Relaxed surfaces of GaAlO3 (P2/c)

Miller indices refer to the conventional cell with roughly a = 5.2 Å, b = 4.9 Å, c = 7.1 Å, beta = 95.6°. A slab's termination, or an adsorbate's site, needn't be the most stable one. Unless it was free, the lattice is the bulk crystal's, which may come from another functional.

A (10-1) slab with OH added as an adsorbate (Al16Ga16HO49, net moment 1 μB), relaxed in r2SCAN with the first 40 atoms held:
82
Lattice="4.8817 8.4295 0 -4.8817 8.4295 0 0 0 22.2669" pbc="T T F"
Ga 0.005 2.827 6.418
Ga 0.005 11.257 6.418
Al -2.445 7.013 6.517
O -0.746 6.96 6.534
Al 2.437 7.013 6.517
O -0.746 15.389 6.534
O -0.874 4.341 6.58
O 1.576 5.551 6.59
O -3.213 8.532 6.568
O 1.669 8.532 6.568
O -0.962 9.789 6.561
O 3.92 9.789 6.561
O -3.129 11.201 6.609
O 1.752 11.201 6.609
O -0.874 12.77 6.58
O 1.576 13.98 6.59
Ga -0.001 0.001 7.407
Ga -0.001 8.43 7.407
Al 2.435 4.218 7.47
Al 2.435 12.647 7.47
Al -2.447 9.833 7.749
Al 2.435 9.833 7.749
Ga -0.001 5.621 7.785
Ga -0.001 14.051 7.785
O -1.574 8.408 8.743
O 3.308 8.408 8.743
O -4.092 9.747 8.743
O 0.79 9.747 8.743
O -1.725 11.346 8.743
O 3.157 11.346 8.743
O 0.972 4.214 8.78
O -1.731 5.526 8.781
O 3.151 5.526 8.781
O -4.067 7.113 8.786
O 0.814 7.113 8.786
O 0.972 12.643 8.78
Ga -0.017 2.809 9.644
Ga -0.017 11.239 9.644
Al -2.429 7.024 9.681
Al 2.453 7.024 9.681
Ga -0.007 0.016 10.144
Al -2.438 4.213 10.083
Al 2.427 4.211 10.089
Ga 0.036 8.443 10.135
O 3.903 7.018 10.941
O -0.784 1.529 10.991
O 1.589 2.83 11.032
O -0.81 4.144 10.996
O -3.128 5.723 10.974
O 1.744 5.715 10.984
O -0.957 7.033 10.985
O -3.158 8.314 11.043
O 1.738 8.335 11.026
O -0.787 9.926 11.041
O 1.584 11.274 11.036
O -0.804 12.554 10.967
Ga 0.002 14.065 11.892
Ga 0.044 5.62 11.982
Al 2.494 9.839 12.037
Al -2.433 9.861 12.088
Al -2.352 7.043 12.284
Al 2.504 7.066 12.309
Ga 0.033 2.787 12.373
Ga 0.027 11.269 12.365
O -4.033 7.081 12.99
O 3.204 8.498 13.113
Al -2.404 4.244 13.217
O 0.769 4.289 13.233
O -1.563 5.721 13.197
O 0.912 6.914 13.182
O -1.706 8.481 13.173
O -3.918 9.856 13.198
O 0.99 9.919 13.22
O -1.639 11.175 13.22
O 3.239 11.156 13.205
O 0.777 12.791 13.2
O -1.527 14.141 13.159
Al 2.469 4.265 13.283
Ga 0.05 8.436 13.37
Ga 4.833 8.51 13.908
O 0.013 16.594 15.663
H -4.032 8.439 16.049
